Relaxed structures from a DFT study of Zr(NMe2)4 adsorbed on bare C54-TiSi2(001)

They can include metastable forms and reference structures, such as a clean host or a free molecule. Learned potentials proposed many of the starting structures, and made any amorphous part.

A slab (8 C, 24 H, 4 N, 64 Si, 32 Ti and 1 Zr atoms), relaxed in vdW-DF2 with the first 48 atoms held:
133
Lattice="12.8861 0 0 -1.8106 12.8293 0 0 0 30.81" pbc="T T F"
Si 5.096 0.261 5.135
Ti 2.303 0.802 5.135
Si 12.396 1.342 5.135
Si 9.702 1.865 5.135
Ti 6.909 2.405 5.135
Si 4.116 2.946 5.135
Si 1.421 3.468 5.135
Ti 11.515 4.009 5.135
Si 8.722 4.55 5.135
Si 6.028 5.072 5.135
Ti 3.235 5.613 5.135
Si 0.442 6.154 5.135
Si 10.634 6.676 5.135
Ti 7.841 7.217 5.135
Si 5.048 7.757 5.135
Si 2.354 8.28 5.135
Ti -0.44 8.82 5.135
Si 9.654 9.361 5.135
Si 6.959 9.883 5.135
Ti 4.166 10.424 5.135
Si 1.373 10.964 5.135
Si -1.321 11.486 5.135
Ti 8.773 12.027 5.135
Si 5.979 12.568 5.135
Ti 0 0 7.319
Si 10.093 0.541 7.319
Si 7.399 1.063 7.319
Ti 4.606 1.604 7.319
Si 1.813 2.144 7.319
Si 12.005 2.666 7.319
Ti 9.212 3.207 7.319
Si 6.419 3.749 7.319
Si 3.725 4.27 7.319
Ti 0.931 4.811 7.319
Si 11.025 5.352 7.319
Si 8.331 5.873 7.319
Ti 5.538 6.415 7.319
Si 2.745 6.956 7.319
Si 0.05 7.478 7.319
Ti 10.144 8.019 7.319
Si 7.35 8.559 7.319
Si 4.656 9.081 7.319
Ti 1.864 9.622 7.319
Si -0.929 10.163 7.319
Si 9.262 10.685 7.319
Ti 6.469 11.226 7.319
Si 3.677 11.766 7.319
Si 0.982 12.288 7.319
Si 9.293 6.931 9.445
Si 3.7 0.429 9.485
Ti 11.001 1.572 9.506
Si 8.208 2.213 9.47
Ti 2.802 3.221 9.456
Si 10.235 4.145 9.477
Ti 7.39 4.87 9.519
Si 1.837 5.865 9.502
Si 6.408 7.525 9.479
Si 0.888 8.578 9.527
Si 11.119 9.044 9.506
Si 2.824 10.709 9.512
Ti -0.007 11.253 9.545
Si 10.19 11.773 9.47
Si 7.32 12.296 9.462
Ti 4.651 12.814 9.506
Si 0.909 1.186 9.566
Si 5.514 2.655 9.552
Si 0.062 3.678 9.594
Si 4.665 5.307 9.587
Ti 11.978 6.388 9.647
Ti 3.709 8.012 9.558
Ti 8.294 9.629 9.589
Si 5.513 10.235 9.557
Si 8.767 12.105 11.423
Si 3.548 1.768 11.46
Ti 9.807 5.512 11.539
Si 7.8 7.101 11.499
Ti 8.606 0.864 11.567
Si 7.844 3.451 11.602
Si 2.535 4.813 11.58
Ti 1.625 7.301 11.622
Si 3.125 9.576 11.634
Si 0.538 9.729 11.647
Ti 10.718 10.472 11.611
Si -0.785 12.766 11.612
Si 10.254 2.914 11.713
Si 4.537 6.448 11.732
Si 10.409 7.998 11.718
Ti 5.913 8.811 11.666
Si 5.212 11.373 11.785
Ti 2.227 12.033 11.845
Ti 5.068 3.826 11.889
Si 12.233 4.369 11.887
Si 6.066 0.796 12.01
Ti 1.206 2.555 12.053
Si 8.303 9.661 12.31
Si -0.713 6.582 12.609
N 5.107 3.467 14.141
N 2.018 12.188 14.099
H -0.092 11.797 14.161
Zr 3.618 1.666 14.285
N 1.415 2.393 14.266
H 0.444 0.476 14.382
H 6.91 2.324 14.385
H 1.729 4.513 14.428
H 3.607 4.979 14.442
H 12.244 1.851 14.544
H 7.141 4.077 14.473
H 3.326 10.551 14.566
H 4.112 12.133 14.591
C 6.469 3.253 14.741
H 0.909 10.444 14.67
C 0.81 11.535 14.707
C 0.352 1.47 14.807
H 5.24 5.49 14.842
C 3.191 11.606 14.837
C 1.191 3.724 14.942
H 0.129 3.983 14.907
C 4.541 4.647 14.885
H 6.408 3.226 15.834
H 0.693 11.832 15.759
H 0.4 1.395 15.898
H 4.367 4.396 15.941
H 3.024 11.653 15.917
H 1.502 3.706 15.991
H 5.775 1.062 16.259
N 3.708 1.601 16.422
C 5.02 1.271 17.019
H 1.761 2.043 17.153
C 2.757 1.824 17.521
H 5.395 2.098 17.64
H 4.95 0.383 17.664
H 2.688 0.935 18.167
H 3.073 2.662 18.162

A slab (8 C, 24 H, 4 N, 64 Si, 32 Ti and 1 Zr atoms), relaxed in optB88-vdW with the first 48 atoms held:
133
Lattice="12.6778 0 0 -1.7814 12.6219 0 0 0 30.312" pbc="T T F"
Si 5.014 0.257 5.052
Ti 2.265 0.789 5.052
Si 12.195 1.321 5.052
Si 9.545 1.835 5.052
Ti 6.797 2.366 5.052
Si 4.05 2.899 5.052
Si 1.398 3.412 5.052
Ti 11.329 3.945 5.052
Si 8.581 4.476 5.052
Si 5.93 4.99 5.052
Ti 3.183 5.522 5.052
Si 0.434 6.054 5.052
Si 10.462 6.568 5.052
Ti 7.714 7.1 5.052
Si 4.966 7.632 5.052
Si 2.316 8.146 5.052
Ti -0.433 8.677 5.052
Si 9.498 9.21 5.052
Si 6.847 9.723 5.052
Ti 4.099 10.256 5.052
Si 1.351 10.787 5.052
Si -1.299 11.3 5.052
Ti 8.631 11.833 5.052
Si 5.883 12.365 5.052
Ti 0 0 7.201
Si 9.93 0.532 7.201
Si 7.279 1.046 7.201
Ti 4.532 1.578 7.201
Si 1.783 2.11 7.201
Si 11.811 2.623 7.201
Ti 9.063 3.156 7.201
Si 6.315 3.688 7.201
Si 3.665 4.201 7.201
Ti 0.916 4.733 7.201
Si 10.847 5.265 7.201
Si 8.196 5.779 7.201
Ti 5.448 6.311 7.201
Si 2.701 6.843 7.201
Si 0.049 7.357 7.201
Ti 9.98 7.889 7.201
Si 7.231 8.421 7.201
Si 4.581 8.934 7.201
Ti 1.834 9.466 7.201
Si -0.914 9.999 7.201
Si 9.113 10.512 7.201
Ti 6.364 11.045 7.201
Si 3.617 11.576 7.201
Si 0.966 12.089 7.201
Ti 6.321 0.007 9.323
Si 8.118 2.131 9.318
Ti 2.703 3.186 9.296
Si 10.042 4.15 9.346
Ti -0.866 6.284 9.322
Si 9.037 6.846 9.341
Si 10.042 11.483 9.298
Si 7.194 12.121 9.334
Si 3.587 0.486 9.373
Si 0.951 1.114 9.388
Ti 10.9 1.545 9.437
Si 5.435 2.612 9.42
Si -0.01 3.69 9.438
Ti 7.272 4.734 9.377
Si 4.56 5.197 9.38
Si 1.861 5.767 9.358
Si 6.384 7.353 9.393
Ti 3.657 7.886 9.415
Si 0.936 8.439 9.352
Si 10.947 8.836 9.359
Si 5.438 10.063 9.448
Si 2.741 10.557 9.376
Ti -0.028 11.079 9.439
Ti 8.187 9.468 9.486
Si 3.127 1.832 11.305
Si 8.7 11.952 11.29
Si 7.801 3.32 11.425
Ti 9.521 5.457 11.435
Si -1.305 12.548 11.422
Ti 8.499 0.849 11.46
Si 5.856 1.228 11.5
Si 10.406 2.986 11.498
Si 2.299 4.517 11.474
Si 6.737 6.134 11.531
Si 4.142 6.34 11.491
Ti 1.463 7.126 11.456
Ti 5.774 8.638 11.516
Si 3.165 9.45 11.499
Si 0.622 9.623 11.455
Ti 10.515 10.104 11.466
Si -0.403 5.113 11.562
Si 11.433 7.479 11.58
Si 8.923 7.921 11.563
Si 5.05 11.395 11.571
Ti 4.941 3.792 11.712
Ti 2.251 11.941 11.669
Ti 0.651 2.516 11.797
Si 7.914 9.888 12.311
H -0.132 11.663 13.799
N 1.91 12.277 13.82
N 4.708 3.539 13.912
H 11.613 1.622 13.99
Zr 3.162 1.861 14.009
N 0.937 2.393 13.986
H 0.185 0.397 14.244
H 6.449 2.325 14.198
H 6.766 4.071 14.157
H 1.275 4.486 14.23
H 3.204 5.031 14.174
H 3.965 12.542 14.349
H 0.995 10.429 14.382
H 3.419 10.858 14.353
C 0.777 11.51 14.392
C -0.091 1.428 14.472
C 6.054 3.303 14.501
H -0.402 3.992 14.462
H 4.844 5.58 14.537
C 0.643 3.696 14.642
C 4.156 4.723 14.618
C 3.117 11.891 14.594
H 0.587 11.812 15.438
H 12.426 1.521 15.557
H 6.02 3.361 15.597
H 0.797 3.643 15.73
H 3.998 4.502 15.688
H 2.914 11.939 15.674
N 3.221 1.762 16.132
H 5.335 1.492 16.182
H 1.173 1.834 16.67
C 4.486 1.635 16.854
C 2.159 1.776 17.127
H 4.463 0.769 17.541
H 4.689 2.529 17.475
H 2.184 0.862 17.749
H 2.264 2.634 17.819

The free adsorbate (8 C, 24 H, 4 N and 1 Zr atoms), relaxed in optB88-vdW:
37
pbc="F F F"
Zr -0.003 0.004 -0.002
C -1.726 0.121 -2.465
N -1.78 0.278 -1.02
C -3.125 0.524 -0.537
H -2.365 -0.711 -2.817
H -2.056 1.035 -2.992
H -0.698 -0.094 -2.795
H -3.551 1.448 -0.969
H -3.126 0.628 0.554
H -3.813 -0.302 -0.799
C 2.298 -1.958 -1.049
N 0.924 -1.729 -0.646
C 0.091 -2.909 -0.818
H 2.371 -2.256 -2.112
H 2.894 -1.047 -0.915
H 2.768 -2.763 -0.455
H -0.95 -2.695 -0.531
H 0.439 -3.752 -0.193
H 0.079 -3.26 -1.867
C 1.129 2.715 -1.287
N 1.244 1.617 -0.348
C 2.398 1.752 0.529
H 0.247 2.582 -1.925
H 2.017 2.786 -1.943
H 1.029 3.688 -0.771
H 2.439 0.919 1.248
H 3.348 1.747 -0.037
H 2.367 2.69 1.113
C -0.745 1.063 2.726
N -0.404 -0.162 2.019
C -0.322 -1.308 2.903
H -0.773 1.918 2.032
H -1.738 0.997 3.207
H -0.011 1.305 3.517
H -0.056 -2.209 2.338
H 0.441 -1.165 3.691
H -1.283 -1.498 3.416

A slab (64 Si and 32 Ti atoms), relaxed in vdW-DF2 with the first 48 atoms held:
96
Lattice="12.8861 0 0 -1.8106 12.8293 0 0 0 30.81" pbc="T T F"
Si 5.096 0.261 5.135
Ti 2.303 0.802 5.135
Si 12.396 1.342 5.135
Si 9.702 1.865 5.135
Ti 6.909 2.405 5.135
Si 4.116 2.946 5.135
Si 1.421 3.468 5.135
Ti 11.515 4.009 5.135
Si 8.722 4.55 5.135
Si 6.028 5.072 5.135
Ti 3.235 5.613 5.135
Si 0.442 6.154 5.135
Si 10.634 6.676 5.135
Ti 7.841 7.217 5.135
Si 5.048 7.757 5.135
Si 2.354 8.28 5.135
Ti -0.44 8.82 5.135
Si 9.654 9.361 5.135
Si 6.959 9.883 5.135
Ti 4.166 10.424 5.135
Si 1.373 10.964 5.135
Si -1.321 11.486 5.135
Ti 8.773 12.027 5.135
Si 5.979 12.568 5.135
Ti 0 0 7.319
Si 10.093 0.541 7.319
Si 7.399 1.063 7.319
Ti 4.606 1.604 7.319
Si 1.813 2.144 7.319
Si 12.005 2.666 7.319
Ti 9.212 3.207 7.319
Si 6.419 3.749 7.319
Si 3.725 4.27 7.319
Ti 0.931 4.811 7.319
Si 11.025 5.352 7.319
Si 8.331 5.873 7.319
Ti 5.538 6.415 7.319
Si 2.745 6.956 7.319
Si 0.05 7.478 7.319
Ti 10.144 8.019 7.319
Si 7.35 8.559 7.319
Si 4.656 9.081 7.319
Ti 1.864 9.622 7.319
Si -0.929 10.163 7.319
Si 9.262 10.685 7.319
Ti 6.469 11.226 7.319
Si 3.677 11.766 7.319
Si 0.982 12.288 7.319
Si 5.549 2.646 9.426
Si 9.308 6.936 9.449
Si 3.654 0.554 9.486
Si 0.938 1.054 9.537
Ti 11.032 1.559 9.503
Si 8.225 2.222 9.507
Ti 2.822 3.206 9.494
Si 10.269 4.144 9.465
Ti 7.42 4.871 9.527
Si 1.859 5.852 9.516
Si 6.423 7.522 9.477
Si 11.127 9.04 9.524
Si 2.835 10.667 9.458
Si 10.189 11.777 9.495
Si 7.298 12.306 9.482
Ti 4.642 12.82 9.543
Si 0.058 3.729 9.592
Si 4.693 5.361 9.584
Ti 3.721 7.998 9.558
Si 0.871 8.565 9.552
Ti 8.29 9.631 9.583
Si 5.524 10.232 9.566
Ti 0.023 11.229 9.562
Ti -0.903 6.394 9.652
Si 8.716 12.102 11.428
Ti 9.842 5.503 11.533
Si 7.818 7.101 11.492
Ti 8.492 0.864 11.6
Ti 5.265 3.845 11.593
Si 2.516 4.796 11.64
Ti 1.64 7.272 11.644
Si 3.095 9.574 11.629
Ti 10.692 10.468 11.645
Ti 2.194 11.986 11.555
Si 3.694 1.767 11.656
Ti 1.048 2.487 11.678
Si 10.29 2.881 11.659
Si 7.944 3.526 11.702
Ti 5.894 8.792 11.664
Si 0.567 9.721 11.719
Si -0.745 12.709 11.71
Si 4.488 6.387 11.808
Si 10.395 8.002 11.75
Si 5.025 11.308 11.858
Si 12.219 4.322 12.093
Si 5.969 0.686 12.215
Si 8.279 9.654 12.296
Si -0.715 6.581 12.602

A slab (64 Si and 32 Ti atoms), relaxed in optB88-vdW with the first 48 atoms held:
96
Lattice="12.6778 0 0 -1.7814 12.6219 0 0 0 30.312" pbc="T T F"
Si 5.014 0.257 5.052
Ti 2.265 0.789 5.052
Si 12.195 1.321 5.052
Si 9.545 1.835 5.052
Ti 6.797 2.366 5.052
Si 4.05 2.899 5.052
Si 1.398 3.412 5.052
Ti 11.329 3.945 5.052
Si 8.581 4.476 5.052
Si 5.93 4.99 5.052
Ti 3.183 5.522 5.052
Si 0.434 6.054 5.052
Si 10.462 6.568 5.052
Ti 7.714 7.1 5.052
Si 4.966 7.632 5.052
Si 2.316 8.146 5.052
Ti -0.433 8.677 5.052
Si 9.498 9.21 5.052
Si 6.847 9.723 5.052
Ti 4.099 10.256 5.052
Si 1.351 10.787 5.052
Si -1.299 11.3 5.052
Ti 8.631 11.833 5.052
Si 5.883 12.365 5.052
Ti 0 0 7.201
Si 9.93 0.532 7.201
Si 7.279 1.046 7.201
Ti 4.532 1.578 7.201
Si 1.783 2.11 7.201
Si 11.811 2.623 7.201
Ti 9.063 3.156 7.201
Si 6.315 3.688 7.201
Si 3.665 4.201 7.201
Ti 0.916 4.733 7.201
Si 10.847 5.265 7.201
Si 8.196 5.779 7.201
Ti 5.448 6.311 7.201
Si 2.701 6.843 7.201
Si 0.049 7.357 7.201
Ti 9.98 7.889 7.201
Si 7.231 8.421 7.201
Si 4.581 8.934 7.201
Ti 1.834 9.466 7.201
Si -0.914 9.999 7.201
Si 9.113 10.512 7.201
Ti 6.364 11.045 7.201
Si 3.617 11.576 7.201
Si 0.966 12.089 7.201
Ti 6.322 0.008 9.335
Si 8.134 2.121 9.336
Ti 2.713 3.151 9.333
Si 10.017 4.168 9.344
Si 4.556 5.223 9.347
Ti -0.865 6.296 9.319
Si 9.041 6.868 9.341
Si 2.739 10.534 9.336
Si 10.083 11.501 9.327
Si 7.185 12.132 9.329
Si 3.55 0.597 9.36
Si 0.907 1.071 9.398
Ti 10.887 1.561 9.409
Si 5.468 2.562 9.354
Si -0.007 3.717 9.39
Ti 7.26 4.745 9.417
Si 1.883 5.722 9.384
Si 6.379 7.383 9.372
Ti 3.656 7.879 9.432
Si 0.937 8.391 9.358
Si 10.946 8.846 9.379
Si 5.434 10.069 9.437
Ti 8.175 9.48 9.469
Ti 0.02 11.043 9.459
Si 8.728 12.017 11.236
Ti 5.144 3.868 11.447
Ti 9.518 5.488 11.432
Ti 2.1 11.851 11.426
Ti 8.432 0.819 11.477
Ti 0.549 2.501 11.532
Si 10.421 3.005 11.481
Si 7.899 3.321 11.475
Si 6.714 6.231 11.524
Si 4.143 6.282 11.511
Ti 1.47 7.048 11.473
Si 8.876 7.955 11.549
Ti 5.782 8.688 11.498
Si 0.633 9.513 11.509
Si 3.157 9.476 11.493
Ti 10.527 10.146 11.505
Si -0.919 12.525 11.525
Si 5.689 1.152 11.562
Si 3.215 1.889 11.552
Si 2.441 4.315 11.627
Si -0.452 5.117 11.559
Si 11.423 7.502 11.574
Si 4.863 11.466 11.678
Si 7.911 9.975 12.238
